Relaxed point defects in Sn6SiO8 (P63mc)

Each is one defect in a periodic cell, named by the atoms that it adds and removes. Nearby atoms may have rearranged, and its site needn't be the most stable one. Unless it was free, the lattice is the bulk crystal's, which may come from another functional.

One interstitial Ru atom (O48RuSi6Sn36, charge +2), loosely relaxed in r2SCAN:
91
Lattice="0 0 11.8471 10.982 6.3405 0 0 12.6809 0" pbc="T T T"
Sn 3.448 8.387 0.033
Sn 9.329 11.713 0.014
Sn 9.082 17.835 0.041
O 1.379 9.106 0.437
O 3.519 13.132 0.36
O 2.41 2.905 0.504
O 7.171 6.818 0.451
O 10.925 13.188 0.52
O 5.058 15.327 0.521
O 8.767 8.96 0.568
O 6.103 9.271 0.558
O 9.687 15.582 0.597
O 2.102 11.407 1.927
O 5.21 11.445 1.887
O 0.09 2.336 2.002
O 1.649 5.01 2.013
O 5.675 5.003 2.03
O 7.267 15.026 2.03
O 3.671 8.797 2.073
O 9.528 11.363 2.07
O 8.771 17.701 2.106
Sn 3.65 12.606 2.447
Sn 1.838 3.098 2.677
Sn 5.496 15.769 2.692
Sn 9.263 9.423 2.802
Sn 5.493 9.553 2.759
Sn 9.094 15.749 2.787
Sn 0.111 6.123 2.918
Sn 7.214 6.087 2.992
Sn 1.982 9.612 3.005
Ru 3.638 14.578 3.985
O 0.178 4.16 4.214
O 3.583 10.687 4.214
O 7.106 4.222 4.255
O 7.302 8.613 5.579
O 10.933 14.871 5.619
Sn 5.455 7.696 5.742
Sn 1.625 7.322 5.801
Si 10.937 10.612 5.843
Sn 1.78 1.473 5.946
Si 7.317 4.328 5.884
Sn 9.078 7.605 5.87
Sn 0.053 10.584 5.925
Si 3.632 10.673 5.853
Sn 7.388 10.652 5.949
Sn 9.053 14.06 5.907
O 3.655 2.529 5.984
Sn 5.3 13.737 5.951
Sn 3.976 4.564 6.234
O 7.51 5.891 6.347
O 9.473 10.023 6.285
O 0.097 5.816 6.363
O 4.882 9.756 6.413
O 8.618 16.152 6.386
O 2.236 10.061 6.469
O 3.855 12.192 6.466
O 1.095 3.352 6.6
O 5.967 3.724 6.622
O 5.756 7.582 7.834
O 1.523 7.6 7.884
O 8.826 7.675 7.933
O 2.116 1.258 7.952
O 0 10.261 7.989
O 7.242 10.271 7.992
O 5.267 13.921 7.961
O 9.425 13.97 7.953
O 3.708 4.036 8.222
Sn 7.304 6.397 8.579
Sn 1.841 9.512 8.639
Sn 5.456 9.454 8.699
Sn 10.967 12.799 8.731
Sn 3.657 12.748 8.75
Sn 1.915 3.167 8.885
Sn 8.941 9.499 8.934
Sn 5.481 15.811 8.91
Sn 9.286 15.829 8.914
O 3.685 14.757 10.124
O 7.355 8.487 10.172
O 10.858 14.747 10.17
O 3.654 10.413 11.502
O 0.011 4.172 11.592
Sn 5.512 11.311 11.634
O 7.29 16.855 11.601
Sn 10.854 8.45 11.746
Sn 1.85 11.419 11.67
Sn 1.853 5.098 11.754
Sn 5.598 5.363 11.78
Si 7.349 8.375 11.808
Si 3.664 14.7 11.759
Si 10.955 14.736 11.809
Sn 7.186 14.796 11.764

One interstitial Ru atom (O48RuSi6Sn36, charge +4), loosely relaxed in r2SCAN:
91
Lattice="0 0 11.8471 10.982 6.3405 0 0 12.6809 0" pbc="T T T"
Si 7.333 8.443 0.019
Sn 3.455 8.516 0.021
Sn 9.175 17.8 0.029
O 2.418 3.015 0.538
O 3.496 13.26 0.53
O 5.069 15.407 0.521
O 7.116 6.909 0.566
O 8.768 9.018 0.596
O 1.369 9.16 0.568
O 6.11 9.388 0.583
O 10.875 13.255 0.558
O 9.665 15.644 0.552
O 0.09 2.379 2.023
O 1.628 5.128 2.009
O 5.673 5.069 2.007
O 9.504 11.407 2.041
O 2.091 11.529 2.035
O 5.22 11.552 2.009
O 7.276 15.069 2.027
O 8.782 5.087 2.083
O 3.664 8.859 2.071
Sn 3.654 12.639 2.649
Sn 5.512 15.843 2.618
Sn 1.763 3.248 2.727
Sn 0.049 6.27 2.828
Sn 9.246 9.483 2.79
Sn 5.443 9.615 2.846
Sn 7.227 6.214 2.874
Sn 1.907 9.618 2.905
Sn 9.017 15.867 2.905
Ru 3.644 2.105 4.1
O 0.207 4.147 4.182
O 7.197 4.183 4.223
O 3.674 10.706 4.223
O 0.011 8.476 5.645
O 7.349 8.492 5.598
Si 10.924 10.593 5.806
Sn 1.616 1.346 5.911
Sn 4.01 4.265 5.921
Si 7.355 4.316 5.856
Sn 1.643 7.229 5.944
Sn 5.677 7.338 5.88
Sn 0.285 10.514 5.914
Si 3.704 10.504 5.857
Sn 5.339 13.442 5.933
Sn 9.109 13.995 5.898
Sn 9.194 7.669 5.968
Sn 7.268 10.529 5.951
O 3.648 2.128 6.103
O 9.46 9.967 6.223
O 7.541 5.886 6.33
O 0.045 5.775 6.379
O 4.955 9.552 6.354
O 2.313 9.871 6.438
O 8.602 16.112 6.436
O 1.104 3.315 6.534
O 3.922 11.999 6.546
O 5.955 3.754 6.553
O 2.007 1.189 7.922
O 3.645 4.016 7.928
O 5.851 7.473 7.941
O 5.269 13.859 7.944
O 1.482 7.536 7.997
O 8.904 7.718 8.006
O 7.199 10.223 7.998
O 0.038 10.252 7.968
O 9.407 13.982 7.962
Sn 1.859 3.191 8.726
Sn 7.455 6.411 8.748
Sn 5.421 9.359 8.699
Sn 9.21 15.913 8.737
Sn 1.739 9.419 8.84
Sn 3.61 12.754 8.77
Sn 5.42 15.808 8.796
Sn 10.877 12.823 8.851
Sn 8.9 9.561 8.998
O 3.655 2.111 10.145
O 0.008 8.451 10.196
O 7.36 8.466 10.219
O 0.029 4.21 11.593
O 7.32 4.236 11.577
O 3.663 10.56 11.588
Sn 5.623 5.416 11.747
Sn 1.876 5.132 11.75
Sn 10.862 8.488 11.769
Sn 5.54 11.422 11.752
Sn 1.916 11.666 11.763
Sn 9.328 11.734 11.827
Si 3.657 14.789 11.785
Si 10.969 14.803 11.841
Sn 7.285 14.858 11.753

One interstitial Ru atom (O48RuSi6Sn36, atomic moments summing to 1.7 μB), loosely relaxed in r2SCAN:
91
Lattice="0 0 11.8471 10.982 6.3405 0 0 12.6809 0" pbc="T T T"
O 2.387 3 0.532
O 7.202 6.895 0.525
O 1.413 9.125 0.498
O 6.083 9.323 0.501
O 10.858 13.273 0.49
O 5.045 15.436 0.481
O 9.738 15.706 0.545
O 8.75 9.071 0.55
O 3.491 13.252 0.557
O 1.536 5.114 2.034
O 3.673 8.787 2.032
O 5.196 11.441 2.007
O 9.461 11.446 2.027
O 7.329 15.133 2.016
O 0.017 2.398 2.055
O 5.799 5.101 2.055
O 2.089 11.461 2.06
O 8.905 17.812 2.056
Sn 1.788 3.191 2.838
Sn 9.202 9.53 2.823
Sn 3.676 12.65 2.777
Sn 9.146 15.843 2.773
Sn 0.011 6.231 2.902
Sn 7.348 6.248 2.892
Sn 5.425 9.545 2.867
Sn 1.925 9.556 2.908
Sn 5.598 15.897 2.914
O 7.252 4.221 4.242
O 0.007 4.283 4.234
O 3.685 10.485 4.231
Ru 10.97 6.343 4.539
O 3.604 2.079 5.616
O 7.37 8.427 5.628
O 10.97 14.854 5.622
Sn 3.447 4.136 5.841
Sn 5.675 7.255 5.857
Sn 1.844 7.618 5.851
Sn 9.238 7.603 5.908
Sn 7.268 10.486 5.87
Si 3.688 10.558 5.87
Si 10.963 10.603 5.874
Sn 1.955 13.555 5.885
Sn 9.242 13.729 5.88
Sn 5.428 13.8 5.875
Si 7.296 16.884 5.882
Sn 10.75 16.885 5.889
O 9.691 9.707 6.417
O 3.559 12.117 6.384
O 8.707 16.225 6.416
O 1.373 3.612 6.457
O 7.172 5.734 6.467
O 2.427 9.688 6.466
O 5.094 9.936 6.459
O 10.811 12.135 6.456
O 6.048 15.983 6.464
O 2.085 1.216 7.924
O 3.65 3.874 7.916
O 1.517 7.584 7.924
O 5.801 7.578 7.928
O 8.883 7.553 7.945
O -0.001 10.27 7.928
O 7.345 10.223 7.951
O 5.156 13.89 7.953
O 9.437 13.945 7.956
Sn 1.868 3.141 8.733
Sn 5.457 3.155 8.665
Sn 1.774 9.498 8.735
Sn 5.519 9.501 8.679
Sn 10.975 12.734 8.698
Sn 7.326 6.413 8.766
Sn 9.058 9.451 8.842
Sn 9.256 15.819 8.84
Sn 3.626 12.811 8.858
O 10.952 14.861 10.149
O 7.403 8.434 10.162
O 3.586 14.727 10.16
O 0.005 4.23 11.57
O 7.307 4.227 11.571
O 3.662 10.552 11.564
Sn 1.856 5.122 11.812
Sn 5.612 5.386 11.842
Si 7.353 8.431 11.805
Si 0.005 8.477 11.792
Sn 3.488 8.503 11.814
Sn 10.848 8.519 11.809
Sn 5.54 11.395 11.786
Sn 1.938 11.67 11.817
Sn 9.312 11.768 11.813
Si 3.635 14.777 11.802
Sn 7.102 14.859 11.794
Sn 9.145 17.826 11.806

One interstitial Ru atom (O48RuSi6Sn36, charge -2), loosely relaxed in r2SCAN:
91
Lattice="0 0 11.8471 10.982 6.3405 0 0 12.6809 0" pbc="T T T"
O 2.306 2.898 0.437
O 3.664 13.224 0.44
O 5.028 15.579 0.441
O 7.351 6.9 0.498
O 1.37 9.207 0.499
O 5.97 9.208 0.512
O 8.661 9.256 0.505
O 10.957 13.244 0.514
O 9.659 15.601 0.502
O 0.022 2.459 2.024
O 1.541 5.09 2.025
O 5.79 5.096 2.01
O 3.665 8.785 2.048
O 2.145 11.466 2.019
O 5.181 11.464 2.022
O 9.447 11.46 2.05
O 7.308 15.141 2.01
O 8.864 17.796 2.033
Sn 1.81 3.179 2.819
Sn 5.527 3.19 2.813
Sn 7.315 6.256 2.846
Sn 3.662 12.66 2.804
Sn 9.077 15.882 2.841
Sn 0.02 6.255 2.864
Sn 9.239 9.545 2.862
Sn 1.907 9.568 2.864
Sn 5.424 9.567 2.863
Ru 3.656 14.79 4.007
O 7.359 4.25 4.236
O 3.654 10.519 4.247
O 10.947 10.581 4.249
O 7.314 8.459 5.627
O 10.976 14.785 5.628
Sn 3.662 4.22 5.898
Si 7.333 4.237 5.886
Sn 1.768 7.396 5.868
Sn 5.536 7.421 5.865
Sn 9.112 7.455 5.869
Sn 0.02 10.504 5.868
Si 3.651 10.547 5.895
Sn 7.298 10.52 5.865
Si 10.964 10.57 5.897
Sn 1.828 13.73 5.919
Sn 5.484 13.736 5.887
Sn 9.189 13.762 5.865
O 3.651 2.11 6.194
O 7.344 5.796 6.438
O 2.302 9.759 6.438
O 4.995 9.758 6.446
O 9.605 9.798 6.439
O 10.95 12.131 6.445
O 8.687 16.146 6.44
O 1.303 3.47 6.485
O 6.006 3.471 6.46
O 3.653 12.076 6.475
O 1.533 7.549 7.942
O 5.778 7.559 7.939
O 8.862 7.573 7.942
O 0.003 10.232 7.942
O 7.305 10.24 7.941
O 9.43 13.906 7.939
O 3.668 3.981 8.082
O 2.053 13.862 8.1
O 5.283 13.861 8.073
Sn 7.322 6.401 8.726
Sn 1.766 9.464 8.747
Sn 5.537 9.474 8.742
Sn 10.969 12.744 8.75
Sn 9.199 15.823 8.726
Sn 1.91 3.132 8.776
Sn 9.077 9.481 8.753
Sn 3.673 12.767 8.779
Sn 5.428 15.808 8.761
O 0.008 8.449 10.15
O 7.326 8.464 10.15
O 3.676 14.797 10.137
O 7.338 16.915 11.543
O 3.666 10.547 11.554
O 10.973 10.574 11.56
Sn 0.016 2.186 11.793
Sn 1.785 5.216 11.795
Sn 5.551 5.229 11.783
Si 0.007 8.454 11.796
Sn 3.666 8.507 11.825
Si 7.327 8.457 11.796
Sn 1.907 11.593 11.789
Sn 5.419 11.596 11.794
Sn 9.211 11.604 11.827
Si 3.667 14.794 11.766
Sn 7.286 14.871 11.782
Sn 9.108 17.932 11.808

One interstitial Ru atom (O48RuSi6Sn36, charge -1, atomic moments summing to 0.8 μB), loosely relaxed in r2SCAN:
91
Lattice="0 0 11.8471 10.982 6.3405 0 0 12.6809 0" pbc="T T T"
Sn 3.691 8.496 0.022
Sn 9.246 11.681 0.02
O 2.365 2.922 0.446
O 5.067 15.572 0.447
O 7.311 6.898 0.493
O 1.374 9.223 0.476
O 5.99 9.245 0.506
O 8.69 9.209 0.496
O 3.679 13.239 0.453
O 10.978 13.243 0.502
O 9.669 15.6 0.508
O 0.03 2.446 1.995
O 1.577 5.066 2
O 5.798 5.123 2
O 2.126 11.457 1.991
O 5.176 11.484 2.013
O 7.312 15.139 2.008
O 8.868 17.786 2.035
O 3.679 8.801 2.08
O 9.484 11.46 2.076
Sn 1.872 3.122 2.636
Sn 3.632 12.71 2.643
Sn 5.545 3.224 2.783
Sn 7.333 6.265 2.85
Sn 9.081 15.87 2.848
Sn 0.082 6.202 2.917
Sn 1.934 9.59 2.92
Sn 5.41 9.617 2.923
Sn 9.291 9.556 2.917
Ru 3.673 14.781 3.991
O 7.348 4.245 4.229
O 3.658 10.487 4.254
O 10.93 10.602 4.253
O 7.322 8.457 5.639
O 10.981 14.793 5.637
Sn 3.715 4.227 5.929
Si 7.313 4.226 5.877
Sn 1.748 7.378 5.91
Sn 5.55 7.409 5.863
Sn 9.146 7.495 5.883
Sn 0.066 10.516 5.869
Si 3.652 10.545 5.902
Sn 7.295 10.506 5.912
Si 10.951 10.583 5.903
Sn 1.827 13.696 5.891
Sn 5.468 13.778 5.947
Sn 9.19 13.791 5.874
O 3.622 2.118 6.151
O 7.306 5.776 6.444
O 9.598 9.794 6.438
O 5.976 16.129 6.437
O 8.656 16.132 6.445
O 1.3 3.486 6.477
O 2.29 9.784 6.451
O 4.988 9.754 6.466
O 3.668 12.089 6.454
O 10.931 12.142 6.451
O 5.775 7.536 7.937
O 8.854 7.563 7.95
O 9.405 13.928 7.947
O 10.972 16.582 7.94
O 1.508 7.552 7.973
O 7.291 10.224 7.977
O 2.049 1.185 8.072
O 3.659 3.974 8.065
O 5.271 13.861 8.051
Sn 1.856 3.145 8.723
Sn 7.319 6.36 8.704
Sn 9.167 15.859 8.707
Sn 5.394 3.12 8.828
Sn 5.518 9.438 8.761
Sn 1.737 9.467 8.778
Sn 9.042 9.453 8.818
Sn 3.645 12.754 8.777
Sn 10.926 12.773 8.793
O 0 8.449 10.146
O 7.326 8.465 10.15
O 3.721 14.79 10.13
O 7.351 16.916 11.54
O 3.671 10.532 11.555
O 10.965 10.581 11.559
Sn 1.773 5.239 11.758
Sn 5.6 5.3 11.769
Si 0.012 8.456 11.792
Si 7.327 8.455 11.796
Sn 10.836 8.534 11.759
Sn 1.855 11.484 11.755
Sn 5.459 11.528 11.777
Si 3.705 14.799 11.761
Sn 7.264 14.869 11.775
Sn 9.145 17.882 11.812

One interstitial Ru atom (O48RuSi6Sn36, charge +1, atomic moments summing to 0.8 μB), loosely relaxed in r2SCAN:
91
Lattice="0 0 11.8471 10.982 6.3405 0 0 12.6809 0" pbc="T T T"
Sn 3.402 8.405 0.005
Sn 9.292 11.742 0.002
Sn 9.061 17.844 0.034
O 7.162 6.827 0.438
O 1.354 9.109 0.439
O 3.482 13.15 0.379
O 2.362 2.935 0.479
O 6.077 9.27 0.541
O 10.873 13.214 0.496
O 5.016 15.342 0.512
O 8.735 8.987 0.564
O 9.666 15.611 0.583
O 2.102 11.411 1.937
O 5.193 11.429 1.891
O 0.046 2.39 2.002
O 5.676 4.997 2.044
O 1.588 5.056 1.991
O 7.246 15.04 2.009
O 3.64 8.786 2.052
O 9.483 11.406 2.057
O 8.76 17.71 2.102
Sn 3.652 12.607 2.494
Sn 1.822 3.137 2.69
Sn 5.467 15.754 2.701
Sn 5.459 9.531 2.755
Sn 9.235 9.472 2.812
Sn 9.071 15.752 2.77
Sn 0.066 6.159 2.917
Sn 7.206 6.08 3.014
Sn 1.952 9.608 2.985
Ru 3.617 14.597 3.986
O 0.09 4.224 4.221
O 3.579 10.624 4.22
O 7.128 4.248 4.286
O 7.366 8.581 5.596
O 10.969 14.855 5.62
Sn 5.512 7.674 5.744
Sn 1.678 7.337 5.837
Sn 1.866 1.455 5.931
Si 7.356 4.332 5.911
Sn 9.131 7.55 5.912
Sn 0.079 10.559 5.916
Si 3.642 10.633 5.859
Sn 7.482 10.632 5.914
Si 10.976 10.617 5.858
Sn 5.427 13.629 5.926
Sn 9.088 13.999 5.855
O 3.785 2.432 6.029
Sn 3.978 4.492 6.191
O 0.174 5.808 6.409
O 7.636 5.882 6.381
O 4.89 9.704 6.403
O 9.539 10.023 6.383
O 8.628 16.092 6.376
O 1.176 3.351 6.534
O 2.243 10.037 6.489
O 3.88 12.146 6.467
O 5.997 3.822 6.684
O 5.796 7.571 7.838
O 2.09 1.231 7.941
O 1.537 7.61 7.915
O 9.432 13.932 7.92
O 8.87 7.678 7.97
O 7.262 10.279 7.965
O 5.231 13.904 8.006
O 10.965 16.599 7.98
O 3.691 4.022 8.204
Sn 7.34 6.411 8.626
Sn 1.812 9.523 8.683
Sn 5.482 9.459 8.672
Sn 3.658 12.739 8.739
Sn 10.977 12.784 8.72
Sn 1.916 3.147 8.874
Sn 8.97 9.531 8.917
Sn 5.463 15.784 8.892
Sn 9.251 15.797 8.854
O 3.62 14.756 10.126
O 7.348 8.493 10.158
O 10.844 14.778 10.154
O 3.637 10.433 11.501
O 10.952 10.538 11.57
Sn 5.503 11.311 11.642
O 7.265 16.871 11.592
Sn 1.813 5.115 11.744
Sn 1.864 11.494 11.683
Sn 7.134 14.814 11.744
Sn 5.576 5.375 11.801
Si 7.332 8.385 11.795
Sn 10.824 8.477 11.76
Si 3.614 14.716 11.759
Si 10.927 14.761 11.792

One interstitial Ru atom (O48RuSi6Sn36, charge +3, atomic moments summing to 0.9 μB), loosely relaxed in r2SCAN:
91
Lattice="0 0 11.8471 10.982 6.3405 0 0 12.6809 0" pbc="T T T"
Sn 3.477 8.504 0.012
Sn 9.192 17.789 0.019
O 2.431 3.012 0.526
O 1.401 9.162 0.531
O 3.518 13.253 0.519
O 5.09 15.414 0.525
O 7.134 6.922 0.561
O 8.779 9.041 0.55
O 6.124 9.398 0.56
O 10.891 13.262 0.578
O 9.707 15.664 0.569
O 0.092 2.367 1.996
O 1.634 5.117 2
O 5.701 5.089 2
O 2.11 11.508 2.026
O 5.238 11.547 1.988
O 7.303 15.073 2.023
O 8.799 5.091 2.076
O 3.698 8.859 2.065
O 9.529 11.41 2.056
Sn 3.671 12.636 2.632
Sn 1.77 3.229 2.706
Sn 5.568 15.877 2.67
Sn 0.072 6.29 2.8
Sn 7.256 6.254 2.846
Sn 9.285 9.491 2.825
Sn 5.494 9.612 2.811
Sn 1.959 9.614 2.934
Sn 9.059 15.865 2.877
Ru 3.677 14.801 4.03
O 0.183 4.067 4.179
O 7.152 4.15 4.21
O 3.657 10.713 4.219
O 0.009 8.426 5.627
O 7.325 8.463 5.589
Si 7.299 4.27 5.849
Sn 0.235 10.477 5.849
Si 10.934 10.526 5.812
Sn 1.627 7.162 5.936
Sn 5.59 7.393 5.865
Sn 9.126 7.514 5.93
Si 3.689 10.549 5.86
Sn 7.334 10.504 5.914
Sn 9.115 13.924 5.895
Sn 1.678 1.29 5.96
Sn 3.937 4.235 5.953
Sn 5.352 13.494 5.98
O 3.652 2.115 6.089
O 0.037 5.728 6.345
O 7.473 5.833 6.338
O 9.489 9.886 6.258
O 4.942 9.605 6.365
O 2.29 9.91 6.429
O 8.562 16.069 6.413
O 1.148 3.289 6.534
O 5.905 3.689 6.534
O 3.892 12.049 6.533
O 5.805 7.503 7.932
O 0.011 10.241 7.916
O 2.016 1.192 7.988
O 3.637 4.011 7.976
O 1.469 7.53 7.98
O 8.862 7.641 7.982
O 7.233 10.215 7.971
O 5.275 13.861 8.002
O 9.405 13.966 7.961
Sn 7.372 6.409 8.75
Sn 5.446 9.404 8.686
Sn 9.185 15.915 8.686
Sn 5.42 3.14 8.818
Sn 1.838 3.191 8.759
Sn 1.75 9.445 8.752
Sn 3.626 12.756 8.819
Sn 8.943 9.504 8.917
Sn 10.878 12.855 8.908
O 7.355 8.451 10.192
O 3.677 14.792 10.154
O 10.974 14.772 10.196
O 0.031 4.211 11.584
O 3.675 10.548 11.57
O 7.336 16.913 11.575
Sn 1.885 5.116 11.734
Sn 5.638 5.412 11.74
Sn 10.845 8.49 11.747
Sn 5.539 11.436 11.724
Si 0.008 8.462 11.838
Si 7.346 8.451 11.837
Sn 1.92 11.63 11.757
Sn 9.315 11.708 11.844
Si 3.679 14.788 11.792
Sn 7.238 14.855 11.753
